Relaxed structures from a DFT study of one He atom in organosilicate glass (SiCOH) with one methyl group to each Si (modelled as Si22C22O33H66)

They can include metastable forms, forms that only their symmetry keeps from distorting, and reference structures, such as a clean host or a free molecule. Many lattices were held, and may come from another functional. Learned potentials proposed many of the starting structures, and made any amorphous part.

A cell of the film with one added He (22 C, 66 H, 1 He, 33 O and 22 Si atoms), relaxed in r2SCAN+rVV10:
144
Lattice="11.9226 0.101 -0.072 0.0994 11.7058 -0.0318 -0.0716 -0.0326 11.9666" pbc="T T T"
O 4.604 4.737 -0.031
O 2.219 3.634 0.116
O 0.765 1.418 0.234
O 6.16 0.21 0.381
Si 4.577 0.588 0.452
O 4.425 2.191 0.485
Si 3.714 3.63 0.761
Si 10.073 10.586 0.826
O 7.021 4.594 1.054
H 2.971 8.731 1.115
O 8.46 10.625 1.082
O 10.564 0.349 1.201
H 4.548 7.929 1.179
H 3.07 6.983 1.378
Si 11.779 1.379 1.505
H 8.04 7.475 1.475
H 8.404 2.038 1.557
H 0.235 5.579 1.561
C 3.542 7.942 1.616
H 11.941 9.236 1.644
Si 7.283 11.61 1.603
H 10.437 8.313 1.73
O 11.125 2.832 1.804
O 4.07 11.662 1.787
C 10.873 9.304 1.881
C 7.844 1.48 2.313
O 9.327 4.663 2.297
Si 7.794 5.186 2.35
C 7.727 7.024 2.42
C 3.692 3.988 2.565
C 0.107 5.322 2.619
H 6.706 7.356 2.627
H 7.029 2.125 2.659
O 6.378 10.842 2.739
Si 10.771 4.097 2.752
H 3.327 4.997 2.779
H 1.371 11.397 2.798
H 10.774 9.553 2.944
C 0.86 0.691 3.004
H 4.715 3.93 2.957
H 1.078 5.005 3.007
H 3.071 3.275 3.116
H 11.728 6.33 3.081
H 8.518 1.303 3.159
H 1.706 1.361 3.184
H 8.367 7.416 3.219
Si 4.819 11.153 3.156
Si 3.623 8.275 3.431
O 7.057 4.516 3.648
O 4.076 9.83 3.683
H 0.252 0.667 3.914
H 1.204 8.558 3.863
O 4.781 7.324 4.095
H 5.086 1.677 4.162
O 10.73 3.561 4.294
C 2.034 8.03 4.345
H 1.776 6.968 4.404
C 4.64 0.736 4.498
H 3.603 0.94 4.785
Si 7.198 4.788 5.248
H 11.499 7.574 5.157
H 5.177 0.41 5.395
He 1.863 3.383 5.433
H 9.75 7.331 5.401
H 2.119 8.405 5.372
O 8.766 4.706 5.639
O 6.74 6.314 5.554
Si 5.374 7.187 5.607
H 6.344 9.427 5.614
Si 10.14 3.855 5.782
H 5.156 3.583 5.911
C 10.699 7.559 5.901
H 9.251 1.579 6.076
H 6.587 2.543 6.052
H 0.157 11.371 6.06
C 6.212 3.561 6.199
H 1.914 11.238 6.186
H 10.625 8.558 6.34
C 5.758 8.841 6.33
O 4.255 6.355 6.455
O 11.169 4.809 6.608
H 4.843 9.4 6.556
C 9.834 2.279 6.684
C 1.011 11.565 6.716
H 0.984 0.941 6.902
H 10.759 1.777 6.978
Si 10.997 6.311 7.223
H 6.351 8.739 7.244
H 6.279 3.794 7.267
H 3.746 1.198 7.557
H 9.265 2.485 7.598
H 2.244 4.385 7.898
Si 3.925 6.163 8.036
O 0.982 9.051 7.977
H 3.869 3.695 8.064
H 4.831 11.566 8.142
O 0.433 6.495 8.15
H 8.31 11.303 8.182
O 9.732 6.307 8.257
Si 0.846 10.635 8.298
C 3.214 4.509 8.387
C 4.219 0.787 8.455
O 2.906 7.342 8.488
H 4.983 1.499 8.787
O 5.319 6.381 8.846
Si 1.349 7.683 8.778
O 11.327 11.021 8.928
O 9.942 8.788 9.079
O 7.617 7.583 9.225
O 2.037 11.022 9.334
C 8.518 11.289 9.257
Si 9.216 7.356 9.384
H 5.209 9.5 9.414
H 6.022 3.7 9.496
H 3.064 4.401 9.467
H 8.525 0.62 9.626
Si 10.037 10.32 9.631
H 11.178 2.902 9.712
Si 2.983 0.481 9.787
H 0.21 4.292 9.774
H 7.648 10.862 9.768
Si 6.164 7.292 9.893
H 7.706 3.884 10.016
O 2.164 1.854 10.087
C 11.768 3.58 10.339
C 5.326 8.871 10.302
C 6.69 3.66 10.361
C 1.143 7.875 10.599
H 4.326 8.694 10.71
H 6.68 2.64 10.761
H 0.144 8.21 10.889
H 1.858 8.628 10.949
H 5.896 9.442 11.043
H 11.1 4.006 11.095
H 10.718 6.541 11.146
C 9.643 6.723 11.062
H 1.364 6.936 11.119
O 3.827 11.67 11.109
Si 1.225 2.568 11.209
O 6.397 6.402 11.238
O 10.278 10.218 11.235
H 9.125 5.783 11.277
Si 6.133 4.852 11.654
H 9.357 7.444 11.833

A cell of the film with one added He (22 C, 66 H, 1 He, 33 O and 22 Si atoms), relaxed in r2SCAN+rVV10:
144
Lattice="11.9226 0.101 -0.072 0.0994 11.7058 -0.0318 -0.0716 -0.0326 11.9666" pbc="T T T"
O 4.601 4.745 -0.038
O 2.214 3.647 0.109
O 0.753 1.439 0.232
He 1.477 10.48 0.343
O 6.166 0.235 0.392
Si 4.581 0.603 0.455
O 4.417 2.204 0.491
Si 3.708 3.645 0.758
Si 10.071 10.573 0.85
O 7.02 4.592 1.045
H 2.985 8.737 1.11
O 8.456 10.634 1.085
O 10.576 0.335 1.206
H 4.56 7.933 1.178
H 3.08 6.99 1.373
Si 11.766 1.393 1.501
H 8.011 7.489 1.452
H 8.42 2.044 1.575
H 0.25 5.568 1.551
C 3.553 7.947 1.612
Si 7.285 11.624 1.613
H 11.9 9.196 1.724
O 11.083 2.838 1.781
H 10.373 8.31 1.789
O 4.067 11.67 1.784
C 10.83 9.293 1.937
C 7.858 1.486 2.329
O 9.323 4.7 2.295
Si 7.783 5.202 2.339
C 7.697 7.039 2.397
C 3.686 4.014 2.56
C 0.114 5.313 2.608
H 6.671 7.362 2.597
H 7.048 2.135 2.68
Si 10.759 4.105 2.737
O 6.375 10.858 2.746
H 3.326 5.027 2.765
H 1.373 11.448 2.824
C 0.85 0.74 3.013
H 4.708 3.955 2.952
H 1.079 4.983 3.001
H 10.713 9.557 2.994
H 3.061 3.31 3.119
H 11.743 6.324 3.068
H 8.533 1.302 3.173
H 1.686 1.423 3.189
H 8.327 7.442 3.199
Si 4.814 11.165 3.156
Si 3.629 8.283 3.427
O 7.051 4.53 3.638
O 4.071 9.841 3.682
H 0.237 0.721 3.92
H 1.211 8.562 3.868
O 4.794 7.34 4.089
H 5.071 1.692 4.161
O 10.72 3.558 4.276
C 2.043 8.029 4.342
H 1.784 6.967 4.395
C 4.626 0.75 4.496
H 3.587 0.95 4.779
H 11.492 7.568 5.14
Si 7.197 4.798 5.239
H 5.161 0.427 5.396
H 9.744 7.326 5.393
H 2.131 8.397 5.372
O 6.756 6.33 5.544
O 8.763 4.702 5.63
Si 5.388 7.2 5.599
H 6.35 9.442 5.612
Si 10.135 3.846 5.766
H 5.148 3.603 5.899
C 10.696 7.55 5.888
H 6.575 2.558 6.041
H 9.241 1.573 6.055
H 0.144 11.35 6.085
C 6.203 3.577 6.188
H 1.902 11.222 6.203
H 10.625 8.549 6.331
C 5.766 8.852 6.328
O 4.272 6.357 6.44
O 11.168 4.797 6.591
H 4.85 9.408 6.555
C 9.827 2.269 6.665
C 1.001 11.549 6.737
H 0.973 0.926 6.917
H 10.751 1.764 6.956
Si 11.003 6.3 7.206
H 6.36 8.75 7.242
H 6.27 3.81 7.256
H 3.741 1.198 7.552
H 9.259 2.474 7.579
H 2.274 4.369 7.83
Si 3.938 6.159 8.019
O 0.979 9.04 8.007
H 3.897 3.692 8.062
O 0.45 6.478 8.115
H 4.833 11.572 8.136
H 8.324 11.304 8.227
O 9.75 6.301 8.253
Si 0.849 10.624 8.324
C 4.22 0.792 8.449
C 3.225 4.503 8.356
O 2.916 7.336 8.468
H 4.982 1.508 8.775
O 5.328 6.375 8.836
Si 1.357 7.656 8.771
O 11.339 11.013 8.97
O 9.953 8.779 9.091
O 7.629 7.571 9.213
O 2.051 11.017 9.346
C 8.532 11.28 9.302
H 3.035 4.397 9.43
Si 9.227 7.344 9.383
H 5.228 9.501 9.4
H 6.013 3.693 9.49
H 8.546 0.609 9.679
H 11.186 2.905 9.691
H 0.22 4.293 9.745
Si 10.049 10.302 9.664
Si 2.991 0.485 9.787
H 7.661 10.855 9.811
Si 6.175 7.288 9.88
H 7.698 3.874 10.008
O 2.169 1.855 10.09
C 11.774 3.587 10.316
C 5.341 8.871 10.287
C 6.682 3.655 10.355
C 1.161 7.782 10.598
H 4.34 8.698 10.693
H 6.67 2.635 10.758
H 0.189 8.17 10.911
H 1.93 8.463 10.978
H 5.912 9.438 11.03
H 11.102 4.02 11.065
C 9.643 6.706 11.06
H 1.322 6.806 11.072
O 3.846 11.681 11.106
Si 1.223 2.578 11.202
O 6.402 6.4 11.227
H 10.717 6.523 11.151
H 9.123 5.765 11.27
O 10.292 10.176 11.267
Si 6.132 4.852 11.645
H 9.355 7.425 11.832

A cell of the film with one added He (22 C, 66 H, 1 He, 33 O and 22 Si atoms), relaxed in r2SCAN+rVV10:
144
Lattice="11.9226 0.101 -0.072 0.0994 11.7058 -0.0318 -0.0716 -0.0326 11.9666" pbc="T T T"
O 4.594 4.736 -0.033
O 2.212 3.626 0.123
O 0.763 1.407 0.235
O 6.153 0.204 0.395
Si 4.572 0.589 0.464
O 4.425 2.193 0.491
Si 3.708 3.63 0.765
Si 10.059 10.578 0.826
O 7.009 4.584 1.056
H 2.986 8.768 1.121
O 8.45 10.614 1.103
O 10.552 0.343 1.192
H 4.563 7.964 1.187
H 3.084 7.017 1.369
Si 11.77 1.367 1.502
H 0.221 5.573 1.542
H 8.034 7.463 1.459
H 8.397 2.029 1.567
C 3.555 7.973 1.618
H 11.94 9.228 1.611
Si 7.273 11.603 1.62
H 10.438 8.304 1.717
O 11.122 2.822 1.801
O 4.061 11.674 1.803
C 10.876 9.296 1.866
C 7.837 1.474 2.324
O 9.319 4.65 2.29
Si 7.788 5.179 2.346
C 7.725 7.017 2.408
C 3.686 3.999 2.567
C 0.096 5.321 2.601
H 6.705 7.352 2.618
H 7.023 2.122 2.669
Si 10.766 4.091 2.743
H 3.327 5.013 2.768
O 6.363 10.839 2.755
H 1.359 11.378 2.789
H 10.794 9.539 2.931
C 0.841 0.667 3.003
H 4.707 3.939 2.962
H 1.07 5.009 2.988
H 3.057 3.297 3.125
H 11.715 6.33 3.06
H 1.682 1.34 3.201
H 8.511 1.3 3.171
H 8.368 7.414 3.202
Si 4.808 11.165 3.173
Si 3.623 8.29 3.437
O 7.053 4.516 3.649
O 4.055 9.849 3.707
H 0.223 0.629 3.906
H 1.201 8.545 3.86
O 4.792 7.35 4.096
H 5.093 1.69 4.167
O 10.731 3.559 4.287
C 2.033 8.018 4.339
H 1.785 6.952 4.382
C 4.641 0.754 4.51
He 9.015 10.633 4.717
H 3.606 0.967 4.8
Si 7.202 4.796 5.248
H 11.501 7.578 5.156
H 5.18 0.428 5.406
H 9.751 7.342 5.406
H 2.109 8.379 5.372
O 6.747 6.324 5.549
O 8.772 4.714 5.63
Si 5.388 7.207 5.606
H 6.376 9.438 5.61
Si 10.143 3.858 5.774
H 5.163 3.595 5.922
C 10.703 7.563 5.903
H 9.234 1.593 6.081
H 6.592 2.554 6.062
H 0.156 11.368 6.07
C 6.22 3.573 6.207
H 1.913 11.238 6.198
H 10.636 8.561 6.347
C 5.79 8.855 6.331
O 4.264 6.381 6.454
O 11.178 4.81 6.597
H 4.882 9.422 6.564
C 9.832 2.287 6.682
C 1.01 11.563 6.727
H 0.981 0.939 6.914
H 10.755 1.776 6.967
Si 11.002 6.309 7.219
H 6.389 8.745 7.24
H 6.29 3.81 7.274
H 3.754 1.185 7.57
H 9.274 2.501 7.6
H 2.262 4.378 7.819
H 3.886 3.7 8.044
Si 3.927 6.166 8.03
O 0.981 9.047 7.983
H 8.315 11.283 8.149
O 0.435 6.491 8.151
H 4.838 11.556 8.161
C 3.213 4.506 8.348
O 9.735 6.297 8.251
Si 0.845 10.63 8.307
C 4.224 0.777 8.47
O 2.906 7.338 8.495
H 4.985 1.491 8.803
Si 1.348 7.678 8.783
O 5.315 6.37 8.852
O 11.326 11.012 8.939
O 9.94 8.778 9.076
O 7.617 7.567 9.22
C 8.511 11.277 9.226
O 2.035 11.016 9.345
H 3.022 4.387 9.42
Si 9.216 7.344 9.379
H 5.218 9.492 9.408
H 6.013 3.692 9.497
H 8.515 0.611 9.588
Si 10.027 10.311 9.624
H 11.177 2.89 9.713
H 7.636 10.854 9.731
Si 2.982 0.474 9.797
H 0.207 4.281 9.774
Si 6.166 7.283 9.893
H 7.697 3.877 10.017
O 2.165 1.849 10.092
C 11.765 3.57 10.34
C 5.336 8.868 10.3
C 6.681 3.653 10.362
C 1.137 7.868 10.603
H 4.338 8.699 10.714
H 6.672 2.633 10.762
H 0.137 8.201 10.891
H 1.851 8.621 10.957
H 5.914 9.44 11.035
H 11.096 3.996 11.095
H 10.718 6.527 11.142
C 9.642 6.709 11.056
H 1.359 6.928 11.123
O 3.82 11.666 11.125
Si 1.221 2.56 11.213
O 6.396 6.395 11.239
O 10.245 10.212 11.231
H 9.125 5.768 11.268
Si 6.125 4.846 11.654
H 9.355 7.428 11.828

A cell of the film with one added He (22 C, 66 H, 1 He, 33 O and 22 Si atoms), relaxed in r2SCAN+rVV10:
144
Lattice="11.9226 0.101 -0.072 0.0994 11.7058 -0.0318 -0.0716 -0.0326 11.9666" pbc="T T T"
O 4.584 4.75 0.012
O 0.739 1.413 0.203
O 2.209 3.621 0.166
O 6.177 0.234 0.426
Si 4.591 0.601 0.477
O 4.429 2.202 0.528
Si 3.706 3.635 0.806
Si 10.064 10.576 0.836
O 7.029 4.564 1.032
H 2.936 8.745 1.135
O 8.456 10.615 1.12
O 10.565 0.335 1.215
H 4.516 7.945 1.178
H 3.041 6.995 1.385
H 8.026 7.459 1.442
Si 11.777 1.373 1.491
H 0.222 5.581 1.532
C 3.514 7.953 1.625
H 11.941 9.217 1.623
H 8.444 2.009 1.682
H 10.438 8.295 1.716
Si 7.284 11.601 1.653
O 11.124 2.826 1.792
O 4.068 11.657 1.797
C 10.876 9.285 1.87
O 9.326 4.655 2.286
Si 7.791 5.171 2.328
C 7.859 1.443 2.411
C 7.713 7.009 2.387
C 3.687 4 2.609
C 0.103 5.325 2.591
H 6.689 7.337 2.59
Si 10.774 4.095 2.735
H 7.052 2.095 2.762
H 3.337 5.017 2.812
O 6.36 10.819 2.765
H 1.389 11.399 2.769
H 10.786 9.526 2.936
C 0.881 0.693 2.978
H 4.709 3.933 2.999
H 1.079 5.011 2.97
H 1.73 1.363 3.144
H 11.725 6.331 3.055
H 3.056 3.303 3.17
H 8.347 7.408 3.187
Si 4.803 11.147 3.173
H 8.515 1.228 3.263
Si 3.609 8.274 3.442
O 7.054 4.511 3.632
O 4.044 9.834 3.701
H 0.285 0.671 3.896
H 1.193 8.528 3.887
O 4.787 7.335 4.087
H 5.072 1.676 4.17
O 10.744 3.564 4.28
H 1.783 6.944 4.428
C 2.03 8.008 4.366
C 4.626 0.736 4.509
H 3.588 0.94 4.794
H 11.472 7.594 5.146
Si 7.205 4.788 5.231
H 5.162 0.415 5.408
H 9.727 7.353 5.414
H 2.115 8.386 5.393
O 6.748 6.315 5.535
O 8.775 4.711 5.613
Si 5.389 7.197 5.595
H 6.38 9.428 5.596
Si 10.152 3.865 5.765
H 5.169 3.585 5.909
C 10.682 7.577 5.901
H 6.599 2.544 6.038
H 9.261 1.592 6.083
H 0.173 11.402 6.091
C 6.226 3.562 6.19
H 1.929 11.265 6.226
H 10.617 8.575 6.345
C 5.789 8.848 6.315
O 4.268 6.375 6.449
H 4.88 9.416 6.54
O 11.18 4.826 6.584
C 9.848 2.297 6.681
C 1.024 11.592 6.752
H 0.999 0.967 6.945
H 10.773 1.798 6.978
Si 10.999 6.322 7.212
H 6.382 8.742 7.229
H 6.301 3.794 7.258
H 3.734 1.181 7.558
H 9.281 2.514 7.594
H 2.261 4.393 7.839
H 3.884 3.705 8.037
Si 3.933 6.173 8.027
O 0.997 9.07 7.992
O 0.437 6.512 8.133
H 8.307 11.219 8.132
H 4.819 11.547 8.138
O 9.739 6.297 8.253
Si 0.852 10.65 8.327
C 3.22 4.515 8.354
C 4.218 0.774 8.452
O 2.91 7.347 8.485
H 4.992 1.484 8.765
O 5.322 6.387 8.845
Si 1.354 7.69 8.776
O 11.326 11.018 8.949
O 9.958 8.77 9.091
O 7.627 7.57 9.235
C 8.504 11.248 9.21
H 3.044 4.394 9.428
Si 9.225 7.339 9.388
H 5.234 9.505 9.42
O 2.034 11.039 9.375
H 8.494 0.592 9.539
H 5.884 3.706 9.506
Si 10.029 10.308 9.63
H 11.226 2.962 9.671
H 7.634 10.829 9.727
Si 2.999 0.49 9.804
H 0.292 4.328 9.771
H 7.594 3.889 9.929
Si 6.17 7.288 9.898
O 2.201 1.874 10.107
C 11.816 3.619 10.32
C 6.601 3.659 10.331
C 5.344 8.874 10.308
C 1.144 7.863 10.598
H 6.615 2.636 10.722
H 4.342 8.706 10.715
H 0.144 8.194 10.889
H 1.858 8.613 10.957
H 11.14 4.055 11.062
H 10.724 6.513 11.149
C 9.649 6.695 11.062
H 1.366 6.92 11.112
H 5.919 9.439 11.05
O 3.862 11.688 11.12
Si 1.235 2.576 11.215
O 6.386 6.393 11.242
O 10.241 10.223 11.238
H 9.13 5.754 11.27
He 9.197 2.298 11.386
Si 6.108 4.844 11.655
H 9.362 7.412 11.836

A cell of the film with one added He (22 C, 66 H, 1 He, 33 O and 22 Si atoms), relaxed in r2SCAN+rVV10:
144
Lattice="11.9226 0.101 -0.072 0.0994 11.7058 -0.0318 -0.0716 -0.0326 11.9666" pbc="T T T"
O 4.577 4.764 -0.041
O 2.193 3.659 0.099
O 0.773 1.426 0.251
O 6.138 0.244 0.421
Si 4.554 0.618 0.489
O 4.397 2.221 0.499
Si 3.683 3.663 0.756
Si 10.04 10.609 0.832
O 6.974 4.611 1.082
H 3.031 8.781 1.117
O 8.433 10.649 1.119
O 10.533 0.381 1.164
H 4.681 8.145 1.209
H 3.308 7.043 1.331
Si 11.758 1.388 1.502
H 0.097 5.654 1.489
H 8.063 7.47 1.462
H 8.389 2.068 1.576
C 3.667 8.038 1.613
H 11.924 9.272 1.638
Si 7.263 11.644 1.641
O 11.119 2.848 1.8
H 10.42 8.354 1.765
O 4.051 11.71 1.835
C 10.861 9.347 1.894
C 7.839 1.511 2.34
O 9.287 4.64 2.309
Si 7.767 5.199 2.366
C 7.746 7.039 2.416
C 0.051 5.372 2.547
C 3.648 4.036 2.557
H 6.736 7.401 2.628
H 7.033 2.158 2.701
Si 10.756 4.12 2.735
H 3.274 5.043 2.76
O 6.359 10.889 2.786
H 1.307 11.372 2.796
H 1.054 5.065 2.854
C 0.801 0.666 3.013
H 4.668 3.988 2.957
H 10.781 9.61 2.954
H 3.027 3.324 3.109
H 11.696 6.362 3.05
H 1.648 1.325 3.228
H 8.527 1.332 3.175
H 8.403 7.423 3.205
Si 4.802 11.208 3.205
Si 3.666 8.323 3.438
O 7.021 4.558 3.672
O 4.06 9.887 3.745
H 1.226 8.525 3.781
H 0.169 0.628 3.906
O 4.825 7.387 4.12
H 5.074 1.739 4.19
O 10.765 3.606 4.285
H 1.823 6.942 4.312
C 2.052 8.012 4.284
C 4.627 0.802 4.536
H 3.59 1.01 4.822
H 11.577 7.555 5.179
He 1.916 4.363 5.305
Si 7.205 4.825 5.269
H 2.09 8.369 5.32
H 5.165 0.485 5.436
H 9.819 7.33 5.367
O 8.784 4.737 5.614
O 6.758 6.351 5.594
Si 5.401 7.239 5.637
H 6.387 9.469 5.644
Si 10.151 3.876 5.768
C 10.752 7.556 5.896
H 9.241 1.603 6.01
H 5.181 3.615 5.963
H 6.615 2.578 6.078
H 0.152 11.358 6.088
C 6.241 3.595 6.236
H 1.909 11.225 6.212
H 10.674 8.561 6.321
C 5.795 8.889 6.362
O 4.263 6.418 6.473
C 9.823 2.287 6.638
O 11.173 4.809 6.627
H 4.884 9.456 6.583
C 1.008 11.556 6.742
H 0.982 0.933 6.922
H 10.741 1.773 6.932
Si 11.002 6.315 7.234
H 6.323 3.824 7.304
H 6.386 8.786 7.277
H 9.245 2.479 7.549
H 3.773 1.185 7.594
H 2.253 4.401 7.876
H 3.881 3.711 8.018
Si 3.928 6.183 8.047
O 0.973 9.047 8.012
H 8.335 11.305 8.14
O 9.714 6.322 8.239
O 0.421 6.492 8.191
H 4.871 11.576 8.206
Si 0.847 10.632 8.328
C 3.227 4.517 8.362
C 4.239 0.79 8.502
O 2.896 7.339 8.527
H 4.984 1.52 8.84
Si 1.339 7.68 8.817
O 5.318 6.391 8.867
O 11.335 11.025 8.97
O 9.943 8.793 9.076
O 7.615 7.596 9.243
C 8.515 11.291 9.22
H 3.081 4.385 9.44
Si 9.214 7.362 9.381
H 5.208 9.508 9.407
O 2.048 11.018 9.353
H 6.026 3.719 9.51
H 8.509 0.623 9.592
Si 10.024 10.323 9.634
H 11.165 2.858 9.705
H 7.633 10.861 9.708
Si 2.984 0.482 9.816
H 0.17 4.265 9.759
Si 6.162 7.309 9.91
O 2.157 1.855 10.093
H 7.704 3.893 10.054
C 11.74 3.552 10.329
C 5.325 8.893 10.304
C 6.681 3.677 10.385
C 1.131 7.876 10.637
H 4.327 8.722 10.715
H 6.66 2.658 10.787
H 0.128 8.199 10.925
C 9.663 6.713 11.047
H 1.838 8.639 10.985
H 5.898 9.473 11.036
H 11.062 3.97 11.08
H 10.73 6.477 11.091
Si 1.21 2.57 11.208
H 1.364 6.941 11.161
O 10.217 10.212 11.243
O 3.805 11.681 11.155
H 9.107 5.799 11.283
O 6.392 6.422 11.257
Si 6.111 4.873 11.668
H 9.444 7.447 11.827

A cell of the film with one added He (22 C, 66 H, 1 He, 33 O and 22 Si atoms), relaxed in r2SCAN+rVV10:
144
Lattice="11.9226 0.101 -0.072 0.0994 11.7058 -0.0318 -0.0716 -0.0326 11.9666" pbc="T T T"
O 2.132 3.643 0.103
O 0.793 1.359 0.305
O 4.368 2.267 0.549
O 6.151 0.317 0.564
Si 4.562 0.669 0.582
Si 3.619 3.697 0.766
H 3.664 8.972 0.832
Si 9.977 10.528 0.927
H 4.152 7.273 0.966
O 10.526 0.296 1.147
O 6.886 4.636 1.075
H 5.334 8.559 1.24
O 8.384 10.625 1.268
C 4.289 8.271 1.398
Si 11.738 1.304 1.525
H 8.111 7.431 1.469
H 0.049 5.58 1.573
H 8.419 2.043 1.752
O 11.086 2.76 1.806
H 11.881 9.26 1.769
Si 7.248 11.656 1.788
H 10.41 8.289 1.856
O 3.931 0.078 1.956
C 10.812 9.295 2.006
O 9.211 4.511 2.268
Si 7.729 5.161 2.352
C 7.816 6.998 2.429
C 7.879 1.481 2.519
C 3.559 4.122 2.554
C 11.866 5.392 2.553
H 1.626 7.364 2.588
Si 10.673 4.012 2.743
H 3.16 5.129 2.715
H 6.84 7.41 2.697
H 1.32 11.328 2.84
H 7.101 2.139 2.92
O 6.307 10.916 2.913
H 4.573 4.106 2.97
H 0.931 5.013 2.999
C 0.747 0.591 3.063
H 2.94 3.418 3.121
H 11.532 6.271 3.114
H 10.708 9.541 3.068
H 8.531 7.328 3.192
Si 3.82 8.332 3.182
H 1.542 1.293 3.332
H 8.587 1.262 3.327
Si 4.739 11.226 3.294
C 2.067 7.816 3.481
O 6.97 4.555 3.668
O 3.991 9.87 3.745
H 1.449 8.676 3.757
H 0.081 0.493 3.927
O 4.841 7.394 4.051
H 4.923 1.732 4.343
O 10.655 3.483 4.29
H 2.005 7.082 4.291
C 4.511 0.77 4.666
H 3.466 0.932 4.95
H 10.075 7.363 5.215
Si 7.175 4.829 5.262
H 11.833 7.637 5.267
H 5.058 0.451 5.559
O 8.761 4.771 5.586
O 6.702 6.341 5.594
Si 5.37 7.266 5.585
H 6.445 9.45 5.562
Si 10.1 3.869 5.77
C 10.922 7.59 5.872
H 5.183 3.59 5.981
H 6.626 2.566 6.06
He 2.632 8.955 6.073
H 9.119 1.65 6.171
C 6.247 3.577 6.237
H 10.758 8.576 6.318
C 5.826 8.91 6.287
H 0.077 11.358 6.317
O 4.192 6.494 6.413
H 1.839 11.262 6.4
O 11.178 4.816 6.544
H 4.947 9.524 6.503
C 9.749 2.343 6.738
H 10.665 1.814 7.014
C 0.942 11.544 6.961
H 0.894 0.915 7.19
Si 11.034 6.309 7.191
H 6.416 8.788 7.2
H 6.345 3.795 7.306
H 3.715 1.085 7.649
H 2.253 4.359 7.644
H 9.221 2.6 7.664
H 3.879 3.685 7.873
Si 3.892 6.154 7.977
O 9.694 6.339 8.121
C 3.192 4.47 8.197
O 0.404 6.42 8.234
O 0.92 8.991 8.193
H 8.416 11.405 8.231
H 4.852 11.5 8.249
C 4.217 0.711 8.547
Si 0.828 10.574 8.524
O 2.872 7.275 8.557
H 4.962 1.456 8.847
O 5.296 6.313 8.786
Si 1.322 7.586 8.905
O 9.899 8.769 9.088
O 7.587 7.534 9.167
H 5.214 9.437 9.208
O 11.339 10.976 9.207
H 2.976 4.3 9.258
Si 9.185 7.317 9.314
C 8.52 11.294 9.315
H 5.925 3.65 9.53
O 2.067 10.933 9.516
H 11.132 2.663 9.747
H 0.095 4.095 9.715
Si 9.98 10.258 9.746
H 7.597 10.851 9.705
H 8.517 0.59 9.781
Si 6.126 7.259 9.819
Si 3.004 0.424 9.903
H 7.61 3.852 10.041
O 2.169 1.799 10.144
C 5.29 8.862 10.136
C 11.689 3.406 10.329
C 6.594 3.639 10.396
H 4.277 8.72 10.516
C 1.144 7.677 10.738
H 6.588 2.633 10.829
C 9.629 6.589 10.95
H 5.842 9.466 10.864
H 10.689 6.318 10.971
H 11.004 3.845 11.061
H 0.149 8.005 11.052
H 1.868 8.403 11.124
Si 1.189 2.502 11.239
H 9.05 5.683 11.154
O 6.338 6.406 11.191
H 1.359 6.708 11.206
O 3.865 11.683 11.241
O 10.076 10.034 11.352
Si 6.038 4.874 11.648
H 9.442 7.298 11.761
O 4.428 4.761 11.91
